Relaxed structures from a DFT study of Si on O's site in Ta2O5 (C2/c)

They can include metastable forms and reference structures, such as a clean host or a free molecule. Learned potentials proposed many of the starting structures, and made any amorphous part.

A periodic cell (O49SiTa20, charge +4), relaxed in r2SCAN:
70
Lattice="6.4114 -7.3006 0.0282 -7.7548 -2.4335 5.341 -5.068 -7.3006 -5.3974" pbc="T T T"
Ta -0.718 -13.378 -4.184
O -5.391 -6.856 -4.105
Ta -3.665 -10.997 -4.049
Ta -3.633 -6.163 -3.952
O -1.771 -14.952 -3.408
O -1.735 -10.105 -3.381
O -4.265 -9.496 -2.928
O 2.068 -11.983 -2.771
O -0.744 -12.481 -2.557
O -7.179 -9.997 -2.572
O -0.743 -7.604 -2.555
O -3.26 -11.859 -2.031
O 3.123 -9.396 -2.036
O -3.245 -6.995 -2.049
Ta -1.524 -10.977 -1.587
O -6.057 -12.645 -1.375
Ta -4.277 -8.551 -1.352
Ta -7.795 -8.488 -1.43
O -6.025 -7.784 -1.391
Ta -1.407 -6.146 -1.442
O 0.335 -5.378 -1.353
Ta 2.267 -10.92 -1.307
Ta -4.306 -13.397 -1.244
Ta 2.098 -6.115 -1.237
O 0.347 -10.466 -1.07
O -8.854 -11.817 -0.757
O -2.409 -14.213 -0.708
O -2.43 -9.434 -0.709
O 3.961 -6.951 -0.698
O -2.585 -4.635 -0.656
O -4.955 -10.023 -0.226
O 1.444 -7.613 -0.17
O 1.461 -2.734 -0.216
O -4.935 -14.854 -0.122
O -7.832 -14.323 0.076
O -7.81 -9.453 0.134
O -1.349 -7.125 0.137
O -1.562 -2.207 0.095
O -1.217 -11.772 0.272
O -3.855 -12.48 0.633
O -10.349 -10.102 0.613
O -3.901 -7.657 0.596
O 2.47 -5.23 0.67
O -4.096 -2.849 0.713
Si 0.331 -11.177 0.757
Ta -8.457 -10.98 1.194
Ta -2.037 -8.596 1.214
O -6.704 -6.739 1.217
Ta -8.566 -6.146 1.246
O -6.706 -11.704 1.342
O -0.215 -9.54 1.271
O -0.36 -4.402 1.296
Ta -2.12 -3.67 1.274
Ta -4.95 -10.921 1.369
Ta 1.557 -8.411 1.494
Ta -4.899 -6.288 1.48
O -3.097 -10.092 1.976
O -9.524 -7.654 1.99
O -3.196 -5.211 1.972
O -5.782 -4.432 2.359
O -5.595 -9.426 2.474
O 0.672 -7.069 2.545
O -2.136 -7.579 2.751
O -8.527 -5.142 2.792
O -4.692 -6.877 3.334
O -4.6 -2.068 3.373
Ta -2.734 -10.92 3.924
Ta -2.741 -6.052 3.9
O -0.976 -10.216 4.058
Ta -5.601 -3.599 4.125

A periodic cell (O49SiTa20, charge -1, atomic moments summing to 0.6 μB), relaxed in r2SCAN:
70
Lattice="6.4114 -7.3006 0.0282 -7.7548 -2.4335 5.341 -5.068 -7.3006 -5.3974" pbc="T T T"
Ta -0.778 -13.361 -4.098
O -5.392 -6.769 -4.015
Ta -3.606 -6.092 -4.012
Ta -3.706 -10.876 -3.863
O -1.811 -14.953 -3.403
O -1.769 -10.057 -3.367
O 2.158 -11.736 -3.035
O -4.271 -9.381 -2.775
O -7.3 -10.058 -2.646
O -0.725 -7.516 -2.562
O -0.781 -12.429 -2.511
O -3.209 -6.906 -2.08
O -3.279 -11.791 -1.996
O 3.236 -9.252 -2.028
Ta 2.062 -10.734 -1.493
Ta -7.922 -8.551 -1.497
O -6.18 -7.916 -1.524
Ta -1.416 -6.02 -1.455
Ta -1.486 -10.883 -1.42
O 0.281 -10.115 -1.414
Ta -4.28 -13.388 -1.308
O -6.035 -12.631 -1.328
O 0.362 -5.322 -1.301
Ta -4.324 -8.305 -1.167
Ta 2.116 -6.072 -1.144
O -2.522 -4.52 -0.765
O -2.48 -14.247 -0.717
O -8.831 -11.822 -0.698
O -2.444 -9.355 -0.679
O 3.986 -6.955 -0.612
Si -5.07 -5.6 -0.588
O -4.95 -14.903 -0.241
O -4.993 -9.916 -0.181
O 1.435 -7.613 -0.164
O 1.439 -2.696 -0.086
O -1.397 -11.899 0.128
O -7.861 -9.483 0.091
O -1.461 -7.007 0.12
O -1.449 -2.2 0.129
O -7.803 -14.303 0.177
O -3.953 -12.461 0.645
O -10.338 -10.081 0.639
O -4.002 -2.816 0.566
O -3.894 -7.84 0.843
O 2.441 -5.195 0.767
Ta -8.491 -10.967 1.242
Ta -8.562 -6.07 1.216
Ta -2.209 -3.758 1.212
O -0.286 -9.3 1.328
Ta -2.037 -8.519 1.289
O -6.888 -6.956 1.34
O -6.683 -11.6 1.38
Ta -4.902 -10.861 1.382
Ta 1.469 -8.573 1.422
O -0.374 -4.348 1.361
Ta -5.082 -6.418 1.618
O -9.557 -7.633 1.943
O -3.05 -10.075 1.987
O -3.106 -5.282 2.035
O -5.565 -9.367 2.545
O 0.767 -7.024 2.504
O -5.641 -4.76 2.6
O -8.499 -5.123 2.795
O -2.018 -7.573 2.871
O -4.669 -2.129 3.307
O -4.515 -7 3.57
Ta -2.735 -10.922 3.98
O -0.954 -10.221 4.039
Ta -2.737 -6.061 3.966
Ta -5.624 -3.698 4.094

A periodic cell (O49SiTa20, charge +1, atomic moments summing to 0.7 μB), relaxed in r2SCAN:
70
Lattice="6.4114 -7.3006 0.0282 -7.7548 -2.4335 5.341 -5.068 -7.3006 -5.3974" pbc="T T T"
Ta -0.793 -13.396 -4.208
O -5.417 -6.762 -4.09
Ta -3.573 -6.168 -3.964
Ta -3.624 -10.843 -3.891
O -1.813 -14.912 -3.397
O -1.7 -10.107 -3.342
O -4.251 -9.405 -2.79
O -7.147 -9.968 -2.564
O -0.688 -7.521 -2.592
O -4.539 -5.03 -2.382
O -0.581 -12.628 -2.308
O -3.215 -11.828 -2.007
O 3.129 -9.451 -2.028
O -3.122 -7.045 -2.048
O -6.158 -7.602 -1.598
Ta -7.95 -8.524 -1.48
O -6.097 -12.62 -1.374
Ta -1.486 -10.87 -1.389
Ta -1.414 -6.073 -1.42
O 0.342 -5.306 -1.368
O 0.357 -10.278 -1.289
Si -5.682 -5.92 -1.33
Ta -4.34 -13.312 -1.228
Ta 2.115 -5.968 -1.242
Ta 2.171 -10.815 -1.079
Ta -4.265 -8.378 -1.133
O -2.49 -14.259 -0.671
O -8.855 -11.786 -0.744
O -2.441 -9.38 -0.643
O 3.983 -6.945 -0.623
O -2.492 -4.563 -0.644
O -4.993 -14.788 -0.06
O -5.033 -9.9 -0.143
O 1.443 -7.521 -0.132
O 1.476 -2.693 -0.141
O -7.868 -14.269 0.15
O -7.812 -9.449 0.105
O -1.392 -7.042 0.15
O -1.483 -2.194 0.114
O -1.477 -11.866 0.161
O -10.348 -10.067 0.627
O -3.958 -12.449 0.661
O 2.484 -5.175 0.744
O -3.995 -2.79 0.698
O -3.868 -7.682 0.789
Ta -4.939 -6.044 1.13
Ta -8.47 -10.962 1.21
O -6.769 -6.785 1.225
Ta -8.519 -6.103 1.228
O -6.717 -11.68 1.332
Ta -2.068 -8.523 1.303
Ta -2.045 -3.685 1.293
Ta -4.966 -10.899 1.414
O -0.306 -9.256 1.379
O -0.286 -4.367 1.385
Ta 1.418 -8.437 1.452
O -3.115 -10.072 2.023
O -9.648 -7.578 2.012
O -3.103 -5.198 1.952
O -5.616 -4.58 2.402
O -5.608 -9.458 2.58
O 0.742 -7.017 2.603
O -8.502 -5.129 2.813
O -2.055 -7.567 2.881
O -4.614 -6.92 3.358
O -4.617 -2.075 3.36
Ta -2.714 -10.934 3.922
Ta -2.819 -6.074 3.903
O -0.973 -10.229 4.045
Ta -5.612 -3.711 4

A periodic cell (O49SiTa20, charge +6), relaxed in r2SCAN:
70
Lattice="6.4114 -7.3006 0.0282 -7.7548 -2.4335 5.341 -5.068 -7.3006 -5.3974" pbc="T T T"
Ta -0.736 -13.425 -4.177
O -5.338 -6.702 -4.061
Ta -3.48 -6.293 -4.091
Ta -3.568 -10.961 -3.999
O -1.772 -14.943 -3.415
O -1.681 -10.15 -3.435
O -4.214 -9.418 -2.884
O -7.034 -9.984 -2.596
O -0.852 -7.568 -2.619
O -0.583 -12.636 -2.337
O -3.168 -11.785 -2.055
O 3.134 -9.467 -2.066
O -3.349 -6.849 -2.095
Ta -7.944 -8.638 -1.553
Ta -1.468 -10.718 -1.538
O 0.404 -10.273 -1.475
Ta -1.459 -6.092 -1.454
O 0.317 -5.346 -1.457
O -6.137 -7.541 -1.379
Ta -4.235 -13.29 -1.254
O -6.001 -12.593 -1.336
Ta -4.323 -8.469 -1.311
Ta 2.058 -6.071 -1.222
Ta 2.183 -10.732 -0.955
O -2.276 -14.209 -0.762
O -8.83 -11.81 -0.778
Si -6.599 -5.949 -0.821
O -2.454 -9.322 -0.713
O -2.539 -4.526 -0.699
O 4.001 -6.944 -0.639
O -5.086 -5.249 -0.441
O -4.991 -9.925 -0.218
O 1.427 -7.579 -0.185
O 1.48 -2.768 -0.225
O -4.843 -14.776 -0.103
O -1.241 -12.006 -0.087
O -7.815 -9.448 0.101
O -1.432 -7.001 0.132
O -1.456 -2.196 0.088
O -7.821 -14.279 0.177
O -10.327 -10.164 0.525
O -3.785 -12.408 0.628
O -3.935 -7.614 0.606
O 2.51 -5.22 0.686
O -4.004 -2.761 0.716
O -6.675 -6.627 0.905
Ta -8.392 -10.978 1.154
Ta -1.957 -3.676 1.226
O -6.66 -11.693 1.289
O -0.339 -9.227 1.329
Ta -2.086 -8.485 1.274
Ta -8.601 -6.071 1.272
O -0.252 -4.428 1.335
Ta -4.933 -10.862 1.401
Ta 1.369 -8.39 1.481
Ta -4.804 -6.13 1.549
O -3.112 -5.181 1.93
O -3.099 -10.059 1.999
O -9.67 -7.555 1.978
O -5.657 -4.556 2.354
O -5.604 -9.44 2.515
O 0.754 -6.948 2.546
O -2.115 -7.523 2.843
O -8.425 -5.1 2.78
O -4.653 -6.927 3.298
O -4.617 -2.082 3.324
Ta -2.722 -10.876 3.917
Ta -2.669 -6.045 3.995
Ta -5.644 -3.743 4
O -0.964 -10.211 4.067

A periodic cell (O49SiTa20, charge +5, atomic moments summing to 0.6 μB), relaxed in r2SCAN:
70
Lattice="6.4114 -7.3006 0.0282 -7.7548 -2.4335 5.341 -5.068 -7.3006 -5.3974" pbc="T T T"
Ta -0.699 -13.368 -4.184
Ta -3.663 -11.006 -4.062
O -5.377 -6.862 -4.11
Ta -3.621 -6.172 -3.959
O -1.766 -14.965 -3.411
O -1.698 -10.118 -3.357
O -4.239 -9.491 -2.955
O 2.073 -11.948 -2.822
O -7.219 -10.006 -2.596
O -0.739 -7.601 -2.56
O -0.735 -12.505 -2.536
O 3.13 -9.352 -2.087
O -3.244 -6.981 -2.067
O -3.251 -11.852 -2.022
Ta -1.546 -11.01 -1.59
Ta -1.393 -6.142 -1.463
O -6.042 -12.627 -1.354
Ta 2.326 -10.876 -1.382
Ta -7.776 -8.484 -1.433
Ta -4.258 -8.549 -1.377
O -6.014 -7.793 -1.41
O 0.345 -5.384 -1.33
Ta -4.301 -13.4 -1.21
Ta 2.092 -6.163 -1.209
O 0.397 -10.575 -0.978
O -8.85 -11.819 -0.757
O -2.398 -14.209 -0.713
O -2.417 -9.438 -0.712
O 3.974 -6.943 -0.69
O -2.612 -4.627 -0.672
O -4.952 -10.021 -0.269
O 1.46 -7.679 -0.185
O 1.473 -2.761 -0.237
O -4.929 -14.867 -0.145
O -7.818 -14.308 0.108
O -7.806 -9.459 0.126
O -1.374 -7.093 0.135
O -1.707 -2.221 0.081
O -1.16 -11.744 0.321
O -3.835 -12.459 0.62
O -10.35 -10.114 0.583
O -3.916 -7.67 0.598
O 2.468 -5.251 0.689
O -4.317 -2.993 0.705
Si 0.326 -10.991 0.787
Ta -8.441 -10.982 1.187
Ta -2.073 -8.553 1.214
O -6.706 -6.769 1.218
Ta -8.544 -6.125 1.248
O -6.691 -11.691 1.349
Ta -4.942 -10.88 1.342
O -0.26 -9.451 1.321
O -0.37 -4.391 1.295
Ta -2.134 -3.713 1.273
Ta 1.551 -8.364 1.546
Ta -4.914 -6.356 1.565
O -3.092 -10.087 1.987
O -9.518 -7.641 1.98
O -3.202 -5.242 1.986
O -5.769 -4.44 2.282
O -5.585 -9.39 2.453
O 0.673 -7.014 2.521
O -2.141 -7.568 2.775
O -8.53 -5.157 2.817
O -4.688 -6.898 3.391
O -4.621 -2.071 3.353
Ta -2.734 -10.916 3.922
Ta -2.716 -6.047 3.922
O -0.967 -10.253 4.068
Ta -5.59 -3.617 4.117

A periodic cell (O49SiTa20, charge -2), relaxed in r2SCAN:
70
Lattice="6.4114 -7.3006 0.0282 -7.7548 -2.4335 5.341 -5.068 -7.3006 -5.3974" pbc="T T T"
Ta -0.769 -13.427 -4.162
O -5.419 -6.805 -4.189
Ta -3.59 -10.941 -3.975
Ta -3.57 -6.26 -3.994
O -1.814 -14.948 -3.392
O -1.739 -10.164 -3.436
O -4.2 -9.376 -3.006
O -0.736 -12.482 -2.564
O 2.1 -12.032 -2.563
O -7.228 -10.013 -2.642
O -0.829 -7.71 -2.588
O -3.272 -11.818 -2.022
O 3.157 -9.317 -1.994
Ta -1.569 -6.227 -1.564
Ta -1.425 -10.981 -1.46
Ta -7.846 -8.522 -1.492
Si -3.988 -6.113 -1.509
O -6.065 -12.63 -1.376
O 0.314 -5.345 -1.357
O 0.34 -10.222 -1.339
Ta -4.211 -8.509 -1.341
O -6.121 -7.944 -1.338
Ta -4.288 -13.363 -1.226
Ta 1.991 -6.065 -1.211
Ta 2.172 -10.684 -1.147
O -8.834 -11.842 -0.782
O -2.448 -14.24 -0.717
O -2.44 -9.442 -0.698
O 3.965 -6.95 -0.687
O -2.49 -4.407 -0.689
O -4.973 -9.998 -0.187
O -4.84 -5.298 -0.241
O 1.474 -2.764 -0.218
O 1.43 -7.608 -0.142
O -4.96 -14.73 -0.049
O -7.863 -14.31 0.104
O -1.367 -11.929 0.114
O -7.875 -9.521 0.099
O -1.447 -2.138 0.116
O -1.397 -7.026 0.188
O -10.348 -10.169 0.596
O -3.894 -12.457 0.682
O 2.453 -5.244 0.675
O -4.008 -2.797 0.713
O -3.98 -7.71 0.754
Ta -8.427 -11.055 1.149
Ta -2.084 -8.487 1.183
Ta -8.541 -6.094 1.224
Ta -2.062 -3.721 1.193
O -6.666 -11.746 1.327
O -6.739 -6.812 1.3
Ta -4.931 -10.873 1.387
O -0.334 -9.282 1.36
O -0.295 -4.378 1.366
Ta 1.392 -8.507 1.494
Ta -4.975 -6.2 1.522
O -9.475 -7.671 1.876
O -3.107 -10.077 2
O -3.11 -5.246 1.974
O -5.63 -4.592 2.44
O -5.665 -9.445 2.511
O 0.736 -7.029 2.57
O -2.091 -7.605 2.835
O -8.508 -5.116 2.791
O -4.663 -2.104 3.336
O -4.639 -6.956 3.353
Ta -2.725 -10.871 3.927
Ta -2.725 -6.103 3.9
O -0.946 -10.217 4.027
Ta -5.605 -3.685 4.059

A periodic cell (O49SiTa20), relaxed in r2SCAN:
70
Lattice="6.4114 -7.3006 0.0282 -7.7548 -2.4335 5.341 -5.068 -7.3006 -5.3974" pbc="T T T"
O -5.404 -6.785 -4.195
Ta -0.748 -13.415 -4.138
Ta -3.612 -10.94 -3.988
Ta -3.546 -6.221 -4.034
O -1.808 -14.944 -3.38
O -1.749 -10.131 -3.428
O -4.208 -9.386 -2.992
O 2.117 -12.051 -2.563
O -7.223 -10.012 -2.598
O -0.982 -7.63 -2.566
O -0.72 -12.463 -2.541
O -3.275 -11.788 -2.012
O 3.142 -9.328 -1.983
Ta -1.443 -10.972 -1.464
Ta -7.877 -8.504 -1.47
Si -4.001 -6.179 -1.544
Ta -1.423 -6.114 -1.486
O -6.073 -12.594 -1.37
O 0.343 -10.216 -1.331
Ta -4.278 -8.564 -1.302
O -6.141 -7.916 -1.329
O 0.353 -5.291 -1.331
Ta -4.302 -13.341 -1.229
Ta 2.149 -10.709 -1.154
Ta 2.067 -6.073 -1.191
O -2.483 -14.241 -0.702
O -8.858 -11.827 -0.742
O -2.452 -9.397 -0.71
O 3.957 -6.945 -0.68
O -2.436 -4.446 -0.694
O -4.798 -5.334 -0.267
O -5.045 -9.993 -0.165
O 1.456 -2.767 -0.231
O 1.423 -7.598 -0.133
O -5.037 -14.68 -0.043
O -7.864 -14.303 0.111
O -1.391 -11.91 0.116
O -7.9 -9.486 0.13
O -1.461 -2.138 0.142
O -1.395 -7.037 0.152
O -10.378 -10.141 0.558
O -3.91 -12.442 0.688
O -3.971 -7.709 0.746
O 2.468 -5.225 0.695
O -4.002 -2.806 0.689
Ta -8.477 -11.033 1.156
Ta -2.098 -8.506 1.22
Ta -8.53 -6.074 1.229
Ta -2.075 -3.697 1.243
O -6.74 -6.81 1.301
O -6.729 -11.688 1.372
Ta -4.948 -10.894 1.41
O -0.335 -9.261 1.351
O -0.313 -4.381 1.368
Ta 1.397 -8.497 1.503
Ta -4.971 -6.205 1.524
O -9.491 -7.65 1.871
O -3.118 -10.071 2.003
O -3.12 -5.228 1.988
O -5.644 -4.584 2.409
O -5.667 -9.443 2.541
O 0.732 -7.022 2.58
O -2.087 -7.574 2.83
O -8.526 -5.119 2.81
O -4.659 -2.112 3.333
O -4.626 -6.95 3.359
Ta -2.729 -10.887 3.947
Ta -2.726 -6.082 3.921
O -0.962 -10.207 4.019
Ta -5.632 -3.7 4.035

A periodic cell (O49SiTa20, charge +2), relaxed in r2SCAN:
70
Lattice="6.4114 -7.3006 0.0282 -7.7548 -2.4335 5.341 -5.068 -7.3006 -5.3974" pbc="T T T"
Ta -0.779 -13.47 -4.272
O -5.436 -6.776 -4.055
Ta -3.566 -11.004 -3.955
Ta -3.476 -6.262 -3.797
O -1.784 -14.962 -3.396
O -1.677 -10.204 -3.398
O -4.146 -9.382 -2.9
O 2.004 -12.08 -2.615
O -7.101 -9.976 -2.586
O -0.82 -7.608 -2.562
O -0.453 -12.674 -2.394
O -3.166 -11.891 -2.05
O 3.147 -9.385 -2.05
Si -5.402 -6.097 -1.863
Ta -7.883 -8.554 -1.45
Ta -1.451 -6.051 -1.457
O 0.354 -5.347 -1.486
Ta -1.448 -10.972 -1.436
O 0.374 -10.272 -1.354
O -6.098 -7.623 -1.37
O -6.041 -12.647 -1.342
Ta -4.16 -8.485 -1.31
Ta 2.072 -6.082 -1.28
Ta -4.31 -13.467 -1.159
Ta 2.186 -10.757 -1.178
O -2.406 -14.28 -0.68
O -8.835 -11.827 -0.738
O -2.416 -9.426 -0.723
O 3.991 -6.972 -0.692
O -2.495 -4.545 -0.678
O -5.09 -5.35 -0.355
O -5.016 -9.895 -0.222
O 1.491 -2.754 -0.154
O 1.451 -7.579 -0.148
O -4.908 -14.853 -0.009
O -7.858 -14.31 0.125
O -1.384 -11.924 0.132
O -7.831 -9.493 0.119
O -1.472 -7.06 0.083
O -1.467 -2.185 0.096
O -3.893 -12.458 0.649
O -10.343 -10.164 0.66
O -3.922 -7.627 0.652
O 2.469 -5.241 0.672
O -3.987 -2.837 0.677
Ta -8.453 -11.031 1.236
Ta -8.462 -6.116 1.222
O -6.68 -11.691 1.307
Ta -4.929 -10.912 1.322
O -0.317 -9.251 1.348
Ta -2.069 -8.524 1.265
O -6.692 -6.824 1.332
Ta -2.051 -3.672 1.257
O -0.288 -4.372 1.357
Ta 1.432 -8.483 1.469
Ta -4.926 -6.141 1.482
O -9.54 -7.598 1.933
O -3.1 -10.071 1.97
O -3.111 -5.206 1.975
O -5.61 -9.485 2.502
O -5.609 -4.574 2.468
O 0.762 -7.066 2.595
O -2.073 -7.562 2.829
O -8.477 -5.13 2.793
O -4.608 -6.968 3.314
O -4.587 -2.103 3.371
Ta -2.694 -10.94 3.895
Ta -2.726 -6.058 3.941
O -0.955 -10.222 4.061
Ta -5.604 -3.686 4.096

A periodic cell (O49SiTa20, charge +4), relaxed in r2SCAN:
70
Lattice="6.4114 -7.3006 0.0282 -7.7548 -2.4335 5.341 -5.068 -7.3006 -5.3974" pbc="T T T"
Ta -0.815 -13.442 -4.227
Ta -3.502 -6.094 -4.083
Ta -3.576 -10.948 -3.99
O -5.384 -6.734 -3.823
O -1.76 -14.946 -3.384
O -1.677 -10.18 -3.373
O -4.161 -9.401 -2.907
O 2.046 -12.116 -2.616
O -7.103 -9.984 -2.555
O -1.037 -7.556 -2.554
O -0.449 -12.654 -2.362
O -3.16 -11.861 -2.054
O 3.134 -9.405 -2.049
Si -5.344 -6.165 -1.92
Ta -1.362 -10.968 -1.455
Ta -7.875 -8.55 -1.455
O -6.038 -12.625 -1.37
O -6.079 -7.65 -1.39
Ta -1.316 -6.005 -1.403
Ta -4.263 -13.327 -1.316
O 0.403 -10.274 -1.321
Ta 2.174 -6.111 -1.272
O 0.41 -5.333 -1.309
Ta 2.228 -10.809 -1.157
Ta -4.187 -8.66 -1.227
O -2.47 -14.281 -0.678
O -8.841 -11.815 -0.705
O -2.425 -9.416 -0.726
O -2.467 -4.555 -0.674
O 4.029 -6.966 -0.647
O -5.069 -5.39 -0.375
O -5.007 -14.86 -0.216
O -5.126 -9.972 -0.205
O 1.504 -7.6 -0.159
O 1.499 -2.75 -0.196
O -7.811 -14.328 0.135
O -1.427 -11.907 0.143
O -7.849 -9.453 0.146
O -1.444 -7.042 0.107
O -1.465 -2.197 0.103
O -3.952 -12.503 0.638
O -10.377 -10.097 0.595
O -3.914 -7.667 0.646
O 2.528 -5.229 0.732
O -3.967 -2.856 0.681
Ta -8.502 -10.991 1.218
Ta -8.478 -6.105 1.176
O -0.314 -9.253 1.337
Ta -2.075 -8.516 1.287
O -6.718 -6.827 1.34
Ta -2.045 -3.683 1.289
O -6.743 -11.649 1.381
Ta -4.949 -10.971 1.373
Ta 1.432 -8.515 1.447
O -0.274 -4.372 1.369
Ta -4.932 -6.151 1.452
O -3.125 -10.082 1.976
O -9.614 -7.646 1.985
O -3.11 -5.218 1.977
O -5.603 -4.579 2.424
O -5.621 -9.466 2.507
O 0.784 -7.028 2.528
O -2.066 -7.565 2.849
O -8.51 -5.175 2.784
O -4.587 -6.97 3.323
O -4.582 -2.094 3.345
Ta -2.684 -10.976 3.894
Ta -2.724 -6.062 3.954
Ta -5.599 -3.683 4.041
O -0.959 -10.234 4.056

A periodic cell (O49SiTa20, charge -1, atomic moments summing to 0.7 μB), relaxed in r2SCAN:
70
Lattice="6.4114 -7.3006 0.0282 -7.7548 -2.4335 5.341 -5.068 -7.3006 -5.3974" pbc="T T T"
O 0.988 -14.098 -4.172
Ta -0.771 -13.419 -4.156
Ta -3.599 -10.934 -3.984
Ta -3.573 -6.247 -4.031
O -1.813 -14.946 -3.389
O -1.74 -10.152 -3.433
O -4.199 -9.377 -3.006
O -0.735 -12.474 -2.557
O 2.114 -12.048 -2.561
O -7.231 -10.008 -2.631
O -0.859 -7.679 -2.59
O -3.271 -11.801 -2.019
O 3.149 -9.321 -1.992
Ta -1.428 -10.977 -1.458
Ta -7.856 -8.513 -1.481
Ta -1.532 -6.197 -1.541
Si -3.997 -6.135 -1.525
O -6.068 -12.614 -1.378
O 0.346 -10.224 -1.336
Ta -4.231 -8.532 -1.328
O -6.13 -7.936 -1.335
O 0.32 -5.336 -1.338
Ta -4.292 -13.346 -1.23
Ta 2.172 -10.697 -1.152
Ta 2.008 -6.066 -1.207
O -8.846 -11.836 -0.771
O -2.468 -14.24 -0.712
O -2.432 -9.428 -0.696
O 3.958 -6.948 -0.685
O -2.462 -4.401 -0.685
O -4.998 -10.001 -0.183
O -4.821 -5.312 -0.247
O 1.469 -2.765 -0.228
O -4.997 -14.701 -0.054
O 1.426 -7.61 -0.14
O -7.872 -14.303 0.105
O -1.378 -11.925 0.113
O -7.887 -9.508 0.109
O -1.453 -2.13 0.127
O -1.399 -7.035 0.179
O -10.362 -10.152 0.573
O -3.899 -12.453 0.683
O 2.454 -5.237 0.68
O -4.011 -2.798 0.693
O -3.973 -7.716 0.759
Ta -8.439 -11.05 1.151
Ta -2.086 -8.492 1.2
Ta -8.54 -6.09 1.231
Ta -2.065 -3.71 1.21
O -6.684 -11.725 1.345
O -6.741 -6.812 1.301
Ta -4.932 -10.876 1.394
O -0.331 -9.277 1.357
O -0.3 -4.374 1.369
Ta 1.394 -8.498 1.499
Ta -4.972 -6.206 1.518
O -9.485 -7.665 1.869
O -3.113 -10.075 2.004
O -3.115 -5.236 1.981
O -5.638 -4.591 2.424
O -5.669 -9.444 2.523
O 0.736 -7.023 2.573
O -2.089 -7.594 2.838
O -8.519 -5.114 2.798
O -4.662 -2.107 3.331
O -4.636 -6.954 3.351
Ta -2.725 -10.871 3.936
Ta -2.726 -6.096 3.905
O -0.949 -10.211 4.024
Ta -5.612 -3.694 4.041

A periodic cell (O49SiTa20, charge +1, atomic moments summing to 0.7 μB), relaxed in r2SCAN:
70
Lattice="6.4114 -7.3006 0.0282 -7.7548 -2.4335 5.341 -5.068 -7.3006 -5.3974" pbc="T T T"
Ta -0.733 -13.42 -4.124
O -5.38 -6.776 -4.142
Ta -3.603 -10.947 -4.006
Ta -3.526 -6.175 -4.045
O -1.81 -14.947 -3.388
O -1.758 -10.118 -3.422
O -4.228 -9.383 -2.993
O -7.227 -10.017 -2.594
O -0.953 -7.599 -2.57
O -0.732 -12.455 -2.536
O 2.109 -12.119 -2.531
O -3.278 -11.783 -2.019
O 3.14 -9.348 -1.996
Ta -1.433 -10.956 -1.469
Ta -7.894 -8.503 -1.47
Si -4.005 -6.186 -1.478
Ta -1.356 -6.073 -1.482
O -6.063 -12.601 -1.355
O -6.154 -7.919 -1.353
Ta -4.284 -13.316 -1.257
O 0.351 -10.219 -1.336
Ta -4.32 -8.623 -1.298
O 0.398 -5.264 -1.344
Ta 2.104 -6.092 -1.191
Ta 2.156 -10.709 -1.142
O -2.485 -14.231 -0.704
O -8.859 -11.826 -0.734
O -2.473 -9.397 -0.718
O 3.967 -6.949 -0.675
O -2.441 -4.465 -0.695
O -5.088 -10.026 -0.172
O -4.795 -5.334 -0.241
O 1.455 -2.759 -0.231
O -5.016 -14.74 -0.093
O 1.419 -7.598 -0.143
O -7.853 -14.317 0.113
O -1.401 -11.894 0.114
O -7.906 -9.482 0.128
O -1.448 -7.03 0.108
O -1.469 -2.151 0.136
O -10.385 -10.124 0.576
O -3.928 -12.462 0.681
O -3.981 -7.696 0.707
O 2.476 -5.224 0.698
O -4.011 -2.812 0.685
Ta -8.478 -11.02 1.166
Ta -2.117 -8.517 1.222
Ta -8.52 -6.061 1.216
O -0.348 -9.237 1.335
O -6.74 -6.808 1.298
Ta -2.072 -3.703 1.258
O -6.735 -11.698 1.388
Ta -4.959 -10.915 1.415
O -0.308 -4.382 1.366
Ta 1.396 -8.49 1.497
Ta -4.974 -6.205 1.552
O -9.497 -7.633 1.891
O -3.13 -10.069 1.992
O -3.12 -5.228 1.995
O -5.649 -4.579 2.417
O -5.656 -9.447 2.537
O 0.734 -7.01 2.566
O -2.09 -7.563 2.813
O -8.521 -5.11 2.798
O -4.665 -2.105 3.327
O -4.61 -6.955 3.362
Ta -2.72 -6.079 3.932
Ta -2.718 -10.898 3.951
O -0.963 -10.202 4.029
Ta -5.629 -3.687 4.04

A periodic cell (O49SiTa20, charge +3, atomic moments summing to 0.7 μB), relaxed in r2SCAN:
70
Lattice="6.4114 -7.3006 0.0282 -7.7548 -2.4335 5.341 -5.068 -7.3006 -5.3974" pbc="T T T"
Ta -0.812 -13.451 -4.229
Ta -3.571 -10.956 -3.975
O -5.409 -6.764 -3.962
Ta -3.52 -6.14 -4.033
O -1.779 -14.955 -3.392
O -1.671 -10.197 -3.38
O -4.145 -9.385 -2.924
O 2.011 -12.121 -2.619
O -7.104 -9.981 -2.577
O -0.904 -7.587 -2.563
O -0.455 -12.665 -2.388
O -3.163 -11.876 -2.051
O 3.144 -9.409 -2.048
Si -5.38 -6.119 -1.866
Ta -7.877 -8.558 -1.453
O -6.035 -12.64 -1.367
Ta -1.405 -10.937 -1.42
O -6.118 -7.618 -1.375
Ta -1.387 -6.064 -1.408
O 0.366 -5.361 -1.364
Ta -4.262 -13.35 -1.284
O 0.395 -10.274 -1.323
Ta -4.165 -8.494 -1.313
Ta 2.12 -6.109 -1.267
Ta 2.215 -10.796 -1.172
O -2.462 -14.297 -0.676
O -8.836 -11.824 -0.723
O -2.396 -9.437 -0.705
O 4.009 -6.975 -0.655
O -2.484 -4.568 -0.673
O -5.089 -5.364 -0.346
O -4.978 -14.856 -0.159
O -4.987 -9.932 -0.202
O 1.481 -7.604 -0.153
O 1.499 -2.759 -0.186
O -7.837 -14.324 0.127
O -1.411 -11.945 0.137
O -7.83 -9.478 0.129
O -1.424 -7.054 0.134
O -1.466 -2.205 0.101
O -3.932 -12.507 0.64
O -10.352 -10.115 0.618
O -3.91 -7.639 0.664
O 2.501 -5.238 0.704
O -3.975 -2.853 0.67
Ta -8.468 -11.022 1.221
Ta -8.488 -6.121 1.199
O -6.705 -11.676 1.335
Ta -4.927 -10.932 1.324
Ta -2.084 -8.535 1.278
O -6.72 -6.837 1.349
Ta -2.048 -3.693 1.274
O -0.318 -9.261 1.351
O -0.277 -4.374 1.368
Ta 1.431 -8.516 1.456
Ta -4.938 -6.162 1.476
O -3.106 -10.088 1.994
O -9.606 -7.656 1.982
O -3.114 -5.216 1.984
O -5.611 -4.581 2.445
O -5.616 -9.482 2.513
O 0.772 -7.05 2.553
O -2.075 -7.576 2.845
O -8.503 -5.168 2.788
O -4.604 -6.974 3.323
O -4.586 -2.106 3.349
Ta -2.692 -10.968 3.9
Ta -2.724 -6.072 3.944
O -0.957 -10.243 4.063
Ta -5.596 -3.69 4.061
